Relaxed structures: Fm-3m ScSe(100) on P63/mcm Zr5Ge3(10-10)

6 cells of ScSe(100) on 2 of Zr5Ge3(10-10), with [001] along [0001]; the film is strained by +2.6% and −1.5% in the plane and +0.1% along its normal. The learned potential PET-MAD placed the film on the substrate, for up to three pairs of terminations. DFT then relaxed up to 6 Å on each side of the interface, with the rest of the substrate held and the rest of the film rigid, and the same atoms of each slab alone.

The interface (24 Ge, 30 Sc, 30 Se and 40 Zr atoms), relaxed in r2SCAN+rVV10:
124
Lattice="5.5944 0 0 0 16.1231 0 0 0 38.4" pbc="T T F"
Ge 4.195 3.056 6.549
Ge 1.401 5.006 6.549
Ge 4.195 11.118 6.549
Ge 1.401 13.067 6.549
Zr 1.394 2.218 6.582
Zr 4.193 5.842 6.583
Zr 1.394 10.279 6.582
Zr 4.193 13.904 6.583
Zr 4.196 0.999 8.271
Zr 1.398 7.061 8.272
Zr 4.196 9.061 8.271
Zr 1.398 15.123 8.272
Zr 0 4.031 8.876
Zr 2.797 4.029 8.877
Zr 0 12.093 8.876
Zr 2.797 12.091 8.877
Ge 1.399 1.563 9.21
Ge 4.197 6.497 9.21
Ge 1.399 9.625 9.21
Ge 4.197 14.558 9.21
Ge 4.197 2.457 10.787
Ge 1.401 5.602 10.789
Ge 4.197 10.519 10.787
Ge 1.401 13.664 10.789
Zr 0 0 11.17
Zr 2.797 0 11.17
Zr 0 8.062 11.17
Zr 2.797 8.062 11.17
Zr 1.399 3.007 11.725
Zr 4.196 5.054 11.725
Zr 1.399 11.069 11.725
Zr 4.196 13.116 11.725
Ge 1.399 0.904 13.498
Zr 4.196 1.984 13.498
Zr 1.399 6.078 13.498
Ge 4.196 7.157 13.498
Ge 1.399 8.966 13.498
Zr 4.196 10.045 13.498
Zr 1.399 14.14 13.498
Ge 4.196 15.219 13.498
Zr 1.434 3.004 15.276
Zr 4.214 5.055 15.269
Zr 1.354 11.066 15.283
Zr 4.167 13.118 15.278
Zr 2.788 8.05 15.83
Zr 0.006 16.121 15.83
Zr 2.806 0.004 15.858
Zr 5.585 8.075 15.859
Ge 4.254 2.483 16.19
Ge 1.4 5.579 16.182
Ge 4.126 10.544 16.189
Ge 1.372 13.64 16.183
Ge 1.489 1.596 17.81
Ge 4.259 6.473 17.802
Ge 1.327 9.657 17.818
Ge 4.147 14.536 17.814
Zr 2.902 4.082 18.095
Zr 5.479 12.117 18.128
Zr 0.117 3.986 18.246
Zr 2.675 12.075 18.231
Zr 4.308 1.048 18.636
Zr 1.438 7.025 18.617
Zr 4.098 9.107 18.625
Zr 1.354 15.085 18.608
Se 2.165 5.269 20.606
Se 0.754 13.276 20.588
Se 5.134 2.691 20.734
Sc 0.768 10.512 20.728
Se 3.462 10.822 20.679
Sc 2.264 2.56 20.81
Sc 4.866 5.465 20.845
Se 5.569 8.009 20.818
Sc 3.656 13.615 20.752
Se 2.832 16.118 20.817
Sc 2.792 7.994 21.235
Sc 0.069 16.08 21.235
Sc 2.655 5.378 23.366
Sc 2.997 10.711 23.406
Sc 0.228 13.448 23.358
Sc 5.471 2.662 23.452
Sc 0.053 8.044 23.536
Se 0.196 10.75 23.548
Sc 2.856 16.102 23.538
Se 2.692 2.686 23.576
Se 5.476 5.346 23.582
Se 3.009 13.403 23.551
Se 2.849 8.045 23.763
Se 0.059 16.114 23.762
Se 0.056 2.68 26.318
Sc 2.853 2.68 26.318
Sc 0.056 5.367 26.318
Se 2.853 5.367 26.318
Se 0.056 8.055 26.318
Sc 2.853 8.055 26.318
Sc 0.056 10.742 26.318
Se 2.853 10.742 26.318
Se 0.056 13.429 26.318
Sc 2.853 13.429 26.318
Sc 0.056 16.116 26.318
Se 2.853 16.116 26.318
Se 2.85 2.671 28.965
Se 0.053 5.358 28.965
Se 2.85 8.045 28.965
Se 0.053 10.732 28.965
Se 2.85 13.42 28.965
Se 0.053 16.107 28.965
Sc 0.054 2.67 29.104
Sc 2.851 5.357 29.104
Sc 0.054 8.045 29.104
Sc 2.851 10.732 29.104
Sc 0.054 13.419 29.104
Sc 2.851 16.106 29.104
Sc 2.849 2.676 31.528
Sc 0.052 5.363 31.528
Sc 2.849 8.051 31.528
Sc 0.052 10.738 31.528
Sc 2.849 13.425 31.528
Sc 0.052 16.112 31.528
Se 0.052 2.674 31.883
Se 2.849 5.362 31.883
Se 0.052 8.049 31.883
Se 2.849 10.736 31.883
Se 0.052 13.423 31.883
Se 2.849 16.11 31.883

The strained slab of Fm-3m ScSe(100) alone (30 Sc and 30 Se atoms), relaxed in r2SCAN+rVV10:
60
Lattice="5.5944 0 0 0 16.1231 0 0 0 25.6" pbc="T T F"
Se 0.045 2.681 7.114
Se 2.842 5.368 7.114
Se 0.045 8.056 7.114
Se 2.842 10.743 7.114
Se 0.045 13.43 7.114
Se 2.842 16.117 7.114
Sc 2.842 2.681 7.567
Sc 0.045 5.368 7.567
Sc 2.842 8.056 7.567
Sc 0.045 10.743 7.567
Sc 2.842 13.43 7.567
Sc 0.045 16.117 7.567
Sc 0.045 2.68 9.905
Sc 2.842 5.367 9.905
Sc 0.045 8.055 9.905
Sc 2.842 10.742 9.905
Sc 0.045 13.429 9.905
Sc 2.842 16.116 9.905
Se 2.843 2.68 10.153
Se 0.045 5.367 10.153
Se 2.843 8.055 10.153
Se 0.045 10.742 10.153
Se 2.843 13.429 10.153
Se 0.045 16.116 10.153
Se 0.047 2.683 12.804
Sc 2.844 2.683 12.804
Sc 0.047 5.371 12.804
Se 2.844 5.371 12.804
Se 0.047 8.058 12.804
Sc 2.844 8.058 12.804
Sc 0.047 10.745 12.804
Se 2.844 10.745 12.804
Se 0.047 13.432 12.804
Sc 2.844 13.432 12.804
Sc 0.047 16.119 12.804
Se 2.844 16.119 12.804
Se 2.841 2.674 15.451
Se 0.043 5.361 15.451
Se 2.841 8.049 15.451
Se 0.043 10.736 15.451
Se 2.841 13.423 15.451
Se 0.043 16.11 15.451
Sc 0.044 2.674 15.59
Sc 2.842 5.361 15.59
Sc 0.044 8.048 15.59
Sc 2.842 10.735 15.59
Sc 0.044 13.422 15.59
Sc 2.842 16.11 15.59
Sc 2.84 2.68 18.014
Sc 0.043 5.367 18.014
Sc 2.84 8.054 18.014
Sc 0.043 10.741 18.014
Sc 2.84 13.428 18.014
Sc 0.043 16.116 18.014
Se 0.043 2.678 18.369
Se 2.84 5.365 18.369
Se 0.043 8.052 18.369
Se 2.84 10.739 18.369
Se 0.043 13.426 18.369
Se 2.84 16.114 18.369

The interface (24 Ge, 30 Sc, 30 Se and 40 Zr atoms), relaxed in r2SCAN+rVV10:
124
Lattice="5.5944 0 0 0 16.1231 0 0 0 40.32" pbc="T T F"
Ge 4.195 2.456 7.185
Ge 1.397 5.614 7.185
Ge 4.195 10.518 7.185
Ge 1.397 13.675 7.185
Zr 0 0.009 7.534
Zr 2.799 0.002 7.535
Zr 0 8.07 7.534
Zr 2.799 8.063 7.535
Zr 4.196 5.054 8.039
Zr 4.196 13.116 8.039
Zr 1.401 3.02 8.051
Zr 1.401 11.081 8.051
Ge 1.399 0.918 9.85
Ge 4.197 7.144 9.848
Ge 1.399 8.98 9.85
Ge 4.197 15.206 9.848
Zr 4.194 2.017 9.895
Zr 1.397 6.045 9.894
Zr 4.194 10.079 9.895
Zr 1.397 14.106 9.894
Zr 1.397 3.014 11.632
Zr 4.194 5.05 11.631
Zr 1.397 11.075 11.632
Zr 4.194 13.111 11.631
Zr 0 0 12.196
Zr 2.797 0 12.196
Zr 0 8.062 12.196
Zr 2.797 8.062 12.196
Ge 4.196 2.468 12.576
Ge 1.399 5.594 12.576
Ge 4.196 10.529 12.576
Ge 1.399 13.656 12.576
Ge 1.399 1.563 14.142
Ge 4.196 6.498 14.142
Ge 1.399 9.625 14.142
Ge 4.196 14.56 14.142
Zr 0 4.031 14.523
Zr 2.797 4.031 14.523
Zr 0 12.092 14.523
Zr 2.797 12.092 14.523
Zr 4.198 1.029 15.087
Zr 1.4 7.04 15.063
Zr 4.197 9.083 15.063
Zr 1.401 15.094 15.087
Zr 1.412 2.101 16.811
Zr 4.197 6.082 16.824
Zr 1.401 10.041 16.824
Zr 4.209 14.022 16.811
Ge 4.199 3.208 16.85
Ge 1.399 5.043 16.946
Ge 4.197 11.08 16.946
Ge 1.402 12.915 16.85
Zr 4.318 0.991 18.405
Zr 1.521 15.131 18.405
Zr 5.585 3.955 19.232
Zr 1.369 6.883 19.248
Zr 4.166 9.24 19.247
Zr 2.788 12.168 19.232
Zr 2.805 3.957 19.261
Zr 0.008 12.165 19.261
Ge 4.169 6.513 19.411
Ge 1.371 9.61 19.411
Ge 1.519 1.496 19.469
Ge 4.316 14.627 19.469
Sc 3.718 1.208 21.394
Sc 0.923 14.915 21.395
Se 4.114 3.888 21.914
Se 1.317 12.236 21.914
Sc 4.095 6.664 22.007
Sc 1.297 9.46 22.007
Se 1.304 6.73 22.125
Se 4.101 9.394 22.124
Sc 1.331 3.945 22.159
Sc 4.128 12.18 22.159
Se 1.059 1.264 22.431
Se 3.856 14.86 22.431
Sc 4.048 4.01 24.801
Sc 1.28 6.727 24.846
Se 4.075 6.701 24.842
Se 1.278 9.423 24.842
Sc 4.078 9.397 24.846
Sc 1.25 12.114 24.802
Se 4.032 1.352 24.901
Se 1.253 4.041 24.874
Se 4.05 12.083 24.874
Se 1.234 14.772 24.901
Sc 1.244 1.339 25.008
Sc 4.041 14.785 25.008
Se 1.246 1.345 27.621
Sc 4.043 1.345 27.621
Sc 1.246 4.032 27.621
Se 4.043 4.032 27.621
Se 1.246 6.719 27.621
Sc 4.043 6.719 27.621
Sc 1.246 9.406 27.621
Se 4.043 9.406 27.621
Se 1.246 12.093 27.621
Sc 4.043 12.093 27.621
Sc 1.246 14.78 27.621
Se 4.043 14.78 27.621
Se 4.039 1.335 30.267
Se 1.242 4.022 30.267
Se 4.039 6.71 30.267
Se 1.242 9.397 30.267
Se 4.039 12.084 30.267
Se 1.242 14.771 30.267
Sc 1.243 1.335 30.407
Sc 4.04 4.022 30.407
Sc 1.243 6.709 30.407
Sc 4.04 9.396 30.407
Sc 1.243 12.083 30.407
Sc 4.04 14.771 30.407
Sc 4.039 1.341 32.831
Sc 1.242 4.028 32.831
Sc 4.039 6.715 32.831
Sc 1.242 9.402 32.831
Sc 4.039 12.089 32.831
Sc 1.242 14.777 32.831
Se 1.242 1.339 33.186
Se 4.039 4.026 33.186
Se 1.242 6.713 33.186
Se 4.039 9.4 33.186
Se 1.242 12.088 33.186
Se 4.039 14.775 33.186

The interface (24 Ge, 30 Sc, 30 Se and 40 Zr atoms), relaxed in r2SCAN+rVV10:
124
Lattice="5.5944 0 0 0 16.1231 0 0 0 40.32" pbc="T T F"
Zr 4.196 1.087 7.374
Zr 1.399 6.982 7.373
Zr 4.196 9.148 7.374
Zr 1.399 15.044 7.373
Zr 2.801 4.033 7.771
Zr 5.593 4.032 7.77
Zr 2.801 12.095 7.771
Zr 5.593 12.094 7.77
Ge 1.402 1.574 8.029
Ge 4.201 6.493 8.033
Ge 1.402 9.635 8.029
Ge 4.201 14.554 8.033
Ge 4.196 2.502 9.758
Ge 1.4 5.562 9.758
Ge 4.196 10.564 9.758
Ge 1.4 13.623 9.758
Zr 0 0.003 10.056
Zr 2.797 0.001 10.057
Zr 0 8.065 10.056
Zr 2.797 8.062 10.057
Zr 1.398 2.999 10.665
Zr 4.195 5.065 10.666
Zr 1.398 11.06 10.665
Zr 4.195 13.126 10.666
Ge 1.399 0.904 12.419
Zr 4.196 1.984 12.419
Zr 1.399 6.078 12.419
Ge 4.196 7.157 12.419
Ge 1.399 8.966 12.419
Zr 4.196 10.045 12.419
Zr 1.399 14.14 12.419
Ge 4.196 15.219 12.419
Zr 1.399 3.007 14.192
Zr 4.196 5.054 14.192
Zr 1.399 11.069 14.192
Zr 4.196 13.116 14.192
Zr 0.006 8.057 14.738
Zr 2.804 8.055 14.738
Zr 2.792 16.118 14.738
Zr 5.588 16.117 14.738
Ge 4.194 2.463 15.131
Ge 1.405 5.591 15.137
Ge 4.199 10.525 15.131
Ge 1.393 13.652 15.137
Ge 1.394 1.551 16.67
Ge 4.202 6.485 16.676
Ge 1.405 9.613 16.67
Ge 4.192 14.546 16.676
Zr 0.006 4.019 17.091
Zr 2.803 4.016 17.097
Zr 2.793 12.081 17.091
Zr 5.591 12.078 17.097
Zr 4.17 1.007 17.638
Zr 4.224 9.069 17.638
Zr 1.43 7.027 17.654
Zr 1.369 15.089 17.654
Zr 1.244 1.919 19.347
Zr 1.558 9.98 19.346
Ge 4.144 3.115 19.409
Ge 1.478 4.887 19.425
Zr 4.351 6.063 19.355
Ge 4.251 11.178 19.409
Ge 1.323 12.949 19.425
Zr 4.045 14.127 19.355
Sc 3.487 1.266 21.438
Sc 4.91 9.326 21.433
Sc 2.196 6.508 21.634
Sc 0.607 14.569 21.635
Sc 0.003 3.933 21.729
Sc 2.801 11.995 21.727
Se 0.573 1.189 21.974
Se 5.056 6.643 21.982
Se 2.231 9.25 21.974
Se 3.343 14.704 21.982
Se 2.815 3.858 22.283
Se 5.583 11.918 22.283
Sc 0.186 1.199 24.675
Se 2.975 1.175 24.679
Se 0.002 3.878 24.68
Se 2.628 6.574 24.664
Sc 5.424 6.555 24.674
Se 5.429 9.237 24.68
Sc 2.624 9.26 24.676
Se 2.809 11.94 24.68
Se 0.181 14.636 24.663
Sc 2.979 14.617 24.674
Sc 2.796 3.872 24.82
Sc 0.017 11.933 24.82
Se 0.006 1.189 27.442
Sc 2.803 1.189 27.442
Sc 0.006 3.876 27.442
Se 2.803 3.876 27.442
Se 0.006 6.563 27.442
Sc 2.803 6.563 27.442
Sc 0.006 9.25 27.442
Se 2.803 9.25 27.442
Se 0.006 11.938 27.442
Sc 2.803 11.938 27.442
Sc 0.006 14.625 27.442
Se 2.803 14.625 27.442
Se 2.8 1.179 30.089
Se 0.003 3.867 30.089
Se 2.8 6.554 30.089
Se 0.003 9.241 30.089
Se 2.8 11.928 30.089
Se 0.003 14.616 30.089
Sc 0.004 1.179 30.228
Sc 2.801 3.866 30.228
Sc 0.004 6.553 30.228
Sc 2.801 9.24 30.228
Sc 0.004 11.928 30.228
Sc 2.801 14.615 30.228
Sc 2.799 1.185 32.652
Sc 0.002 3.872 32.652
Sc 2.799 6.559 32.652
Sc 0.002 9.246 32.652
Sc 2.799 11.934 32.652
Sc 0.002 14.621 32.652
Se 0.002 1.183 33.007
Se 2.799 3.87 33.007
Se 0.002 6.557 33.007
Se 2.799 9.244 33.007
Se 0.002 11.932 33.007
Se 2.799 14.619 33.007
